Relaxed surfaces of GaAl3O6 (P21/m)

Miller indices refer to the conventional cell with roughly a = 11.9 Å, b = 2.9 Å, c = 5.7 Å, beta = 103.8°. A slab's termination, or an adsorbate's site, needn't be the most stable one. Unless it was free, the lattice is the bulk crystal's, which may come from another functional.

A (100) slab (6 Al, 2 Ga and 12 O atoms), relaxed in r2SCAN:
20
Lattice="2.9474 0 0 0 5.6621 0 0 0 23.6971" pbc="T T F"
O 0.737 2.286 7.028
O 0.737 4.832 7.048
Ga 2.211 3.555 7.28
Al 0.737 0.732 7.902
O 2.211 0.746 8.894
O 2.211 3.533 9.187
Al 0.737 3.567 10.131
Al 2.211 0.668 10.778
O 0.737 5.152 10.88
O 0.737 1.992 10.974
O 2.211 0.831 12.723
O 2.211 3.333 12.817
Al 0.737 2.155 12.919
Al 2.211 4.918 13.566
O 0.737 4.952 14.51
O 0.737 2.077 14.803
Al 2.211 2.091 15.795
Ga 0.737 4.93 16.417
O 2.211 3.654 16.65
O 2.211 0.538 16.67

A (100) slab with F added as an adsorbate (12 Al, 1 F, 4 Ga and 24 O atoms, net moment 1 μB), relaxed in r2SCAN with the first 26 atoms held:
41
Lattice="-5.8948 0 0 -2.9474 -5.6621 0 0 0 23.6971" pbc="T T F"
O -5.158 -3.376 5.778
O -2.211 -3.376 5.778
O -5.158 -0.83 5.798
O -2.211 -0.83 5.798
Ga -6.632 -2.107 6.03
Ga -3.684 -2.107 6.03
Al -8.105 -4.93 6.652
Al -5.158 -4.93 6.652
O -6.632 -4.916 7.644
O -3.684 -4.916 7.644
O -6.632 -2.129 7.937
O -3.684 -2.129 7.937
Al -5.158 -2.095 8.881
Al -2.211 -2.095 8.881
Al -6.632 -4.994 9.528
Al -3.684 -4.994 9.528
O -5.158 -0.51 9.63
O -2.211 -0.51 9.63
O -5.158 -3.67 9.724
O -2.211 -3.67 9.724
O -6.632 -4.831 11.473
O -3.684 -4.831 11.473
O -6.632 -2.329 11.567
O -3.684 -2.329 11.567
Al -5.158 -3.507 11.669
Al -2.211 -3.507 11.669
Al -3.669 -0.741 12.345
Al -0.75 -0.741 12.345
O -5.157 -0.717 13.253
O -2.209 -0.711 13.324
O -5.159 -3.607 13.525
O -2.211 -3.595 13.526
Al -6.635 -3.589 14.513
Al -3.683 -3.583 14.514
Ga -5.157 -0.741 15.166
O -6.602 -2.027 15.339
O -3.716 -2.028 15.346
O -6.662 -5.126 15.378
O -3.656 -5.128 15.37
Ga -2.213 -0.743 15.527
F -2.188 -0.792 17.331

A (100) slab with F added as an adsorbate (12 Al, 1 F, 4 Ga and 24 O atoms, net moment 1 μB), relaxed in r2SCAN with the first 26 atoms held:
41
Lattice="-5.8948 0 0 -2.9474 -5.6621 0 0 0 23.6971" pbc="T T F"
O -5.158 -3.376 5.778
O -2.211 -3.376 5.778
O -5.158 -0.83 5.798
O -2.211 -0.83 5.798
Ga -6.632 -2.107 6.03
Ga -3.684 -2.107 6.03
Al -8.105 -4.93 6.652
Al -5.158 -4.93 6.652
O -6.632 -4.916 7.644
O -3.684 -4.916 7.644
O -6.632 -2.129 7.937
O -3.684 -2.129 7.937
Al -5.158 -2.095 8.881
Al -2.211 -2.095 8.881
Al -6.632 -4.994 9.528
Al -3.684 -4.994 9.528
O -5.158 -0.51 9.63
O -2.211 -0.51 9.63
O -5.158 -3.67 9.724
O -2.211 -3.67 9.724
O -6.632 -4.831 11.473
O -3.684 -4.831 11.473
O -6.632 -2.329 11.567
O -3.684 -2.329 11.567
Al -5.158 -3.507 11.669
Al -2.211 -3.507 11.669
Al -3.669 -0.747 12.342
Al -0.755 -0.739 12.335
O -5.161 -0.717 13.262
O -2.211 -0.718 13.319
O -5.161 -3.582 13.542
O -2.207 -3.582 13.539
Al -3.684 -3.59 14.535
Al -6.631 -3.492 14.495
Ga -5.202 -0.794 15.165
O -6.733 -5.085 15.318
O -3.721 -2.018 15.348
Ga -2.2 -0.77 15.33
O -3.656 -5.144 15.359
O -6.635 -2.038 15.45
F -2.75 -0.137 17.03

A (100) slab with F added as an adsorbate (12 Al, 1 F, 4 Ga and 24 O atoms, net moment 1 μB), relaxed in r2SCAN with the first 26 atoms held:
41
Lattice="-5.8948 0 0 -2.9474 -5.6621 0 0 0 23.6971" pbc="T T F"
O -5.158 -3.376 5.778
O -2.211 -3.376 5.778
O -5.158 -0.83 5.798
O -2.211 -0.83 5.798
Ga -6.632 -2.107 6.03
Ga -3.684 -2.107 6.03
Al -8.105 -4.93 6.652
Al -5.158 -4.93 6.652
O -6.632 -4.916 7.644
O -3.684 -4.916 7.644
O -6.632 -2.129 7.937
O -3.684 -2.129 7.937
Al -5.158 -2.095 8.881
Al -2.211 -2.095 8.881
Al -6.632 -4.994 9.528
Al -3.684 -4.994 9.528
O -5.158 -0.51 9.63
O -2.211 -0.51 9.63
O -5.158 -3.67 9.724
O -2.211 -3.67 9.724
O -6.632 -4.831 11.473
O -3.684 -4.831 11.473
O -6.632 -2.329 11.567
O -3.684 -2.329 11.567
Al -5.158 -3.507 11.669
Al -2.211 -3.507 11.669
Al -3.687 -0.742 12.304
Al -0.734 -0.742 12.304
O -5.158 -0.701 13.221
O -2.211 -0.683 13.219
O -2.211 -3.588 13.533
O -5.158 -3.599 13.657
Al -6.758 -3.58 14.747
Al -3.558 -3.58 14.747
Ga -2.211 -0.807 15.131
Ga -5.158 -0.666 15.129
O -6.538 -1.938 15.315
O -3.778 -1.938 15.316
O -6.539 -5.206 15.37
O -3.777 -5.206 15.37
F -2.211 -3.561 16.033

A (100) slab (12 Al, 4 Ga and 24 O atoms), relaxed in HSE06+D4 with the first 26 atoms held:
40
Lattice="-5.8948 0 0 -2.9474 -5.6621 0 0 0 23.6971" pbc="T T F"
O -5.158 -3.376 5.778
O -2.211 -3.376 5.778
O -5.158 -0.83 5.798
O -2.211 -0.83 5.798
Ga -6.632 -2.107 6.03
Ga -3.684 -2.107 6.03
Al -8.105 -4.93 6.652
Al -5.158 -4.93 6.652
O -6.632 -4.916 7.644
O -3.684 -4.916 7.644
O -6.632 -2.129 7.937
O -3.684 -2.129 7.937
Al -5.158 -2.095 8.881
Al -2.211 -2.095 8.881
Al -6.632 -4.994 9.528
Al -3.684 -4.994 9.528
O -5.158 -0.51 9.63
O -2.211 -0.51 9.63
O -5.158 -3.67 9.724
O -2.211 -3.67 9.724
O -6.632 -4.831 11.473
O -3.684 -4.831 11.473
O -6.632 -2.329 11.567
O -3.684 -2.329 11.567
Al -5.158 -3.507 11.669
Al -2.211 -3.507 11.669
Al -3.684 -0.744 12.304
Al -0.737 -0.744 12.304
O -5.158 -0.709 13.241
O -2.211 -0.709 13.241
O -5.158 -3.586 13.545
O -2.211 -3.586 13.545
Al -6.632 -3.571 14.529
Al -3.684 -3.571 14.529
Ga -5.158 -0.732 15.139
Ga -2.211 -0.732 15.139
O -6.632 -5.127 15.397
O -3.684 -5.127 15.397
O -6.632 -2.005 15.376
O -3.684 -2.005 15.376

A (100) slab with F added as an adsorbate (12 Al, 1 F, 4 Ga and 24 O atoms, net moment 1 μB), relaxed in HSE06+D4 with the first 26 atoms held:
41
Lattice="-5.8948 0 0 -2.9474 -5.6621 0 0 0 23.6971" pbc="T T F"
O -5.158 -3.376 5.778
O -2.211 -3.376 5.778
O -5.158 -0.83 5.798
O -2.211 -0.83 5.798
Ga -6.632 -2.107 6.03
Ga -3.684 -2.107 6.03
Al -8.105 -4.93 6.652
Al -5.158 -4.93 6.652
O -6.632 -4.916 7.644
O -3.684 -4.916 7.644
O -6.632 -2.129 7.937
O -3.684 -2.129 7.937
Al -5.158 -2.095 8.881
Al -2.211 -2.095 8.881
Al -6.632 -4.994 9.528
Al -3.684 -4.994 9.528
O -5.158 -0.51 9.63
O -2.211 -0.51 9.63
O -5.158 -3.67 9.724
O -2.211 -3.67 9.724
O -6.632 -4.831 11.473
O -3.684 -4.831 11.473
O -6.632 -2.329 11.567
O -3.684 -2.329 11.567
Al -5.158 -3.507 11.669
Al -2.211 -3.507 11.669
Al -3.686 -0.742 12.288
Al -0.735 -0.742 12.288
O -5.158 -0.726 13.187
O -2.211 -0.649 13.187
O -2.211 -3.593 13.542
O -5.158 -3.607 13.652
Al -6.802 -3.588 14.789
Al -3.515 -3.588 14.789
Ga -2.211 -0.808 15.09
Ga -5.158 -0.679 15.088
O -6.544 -5.216 15.327
O -3.772 -5.216 15.327
O -6.541 -1.944 15.264
O -3.775 -1.944 15.265
F -2.211 -3.563 16.078

A (100) slab with F added as an adsorbate (12 Al, 1 F, 4 Ga and 24 O atoms, net moment 1 μB), relaxed in HSE06+D4 with the first 26 atoms held:
41
Lattice="-5.8948 0 0 -2.9474 -5.6621 0 0 0 23.6971" pbc="T T F"
O -5.158 -3.376 5.778
O -2.211 -3.376 5.778
O -5.158 -0.83 5.798
O -2.211 -0.83 5.798
Ga -6.632 -2.107 6.03
Ga -3.684 -2.107 6.03
Al -8.105 -4.93 6.652
Al -5.158 -4.93 6.652
O -6.632 -4.916 7.644
O -3.684 -4.916 7.644
O -6.632 -2.129 7.937
O -3.684 -2.129 7.937
Al -5.158 -2.095 8.881
Al -2.211 -2.095 8.881
Al -6.632 -4.994 9.528
Al -3.684 -4.994 9.528
O -5.158 -0.51 9.63
O -2.211 -0.51 9.63
O -5.158 -3.67 9.724
O -2.211 -3.67 9.724
O -6.632 -4.831 11.473
O -3.684 -4.831 11.473
O -6.632 -2.329 11.567
O -3.684 -2.329 11.567
Al -5.158 -3.507 11.669
Al -2.211 -3.507 11.669
Al -3.67 -0.748 12.32
Al -0.754 -0.74 12.312
O -5.161 -0.717 13.23
O -2.21 -0.717 13.287
O -5.159 -3.586 13.526
O -2.207 -3.585 13.521
Al -3.682 -3.592 14.505
Al -6.632 -3.497 14.464
Ga -5.201 -0.798 15.12
O -3.653 -5.151 15.318
O -6.733 -5.089 15.286
O -3.717 -2.015 15.306
Ga -2.195 -0.773 15.268
O -6.634 -2.038 15.409
F -2.783 -0.081 16.953
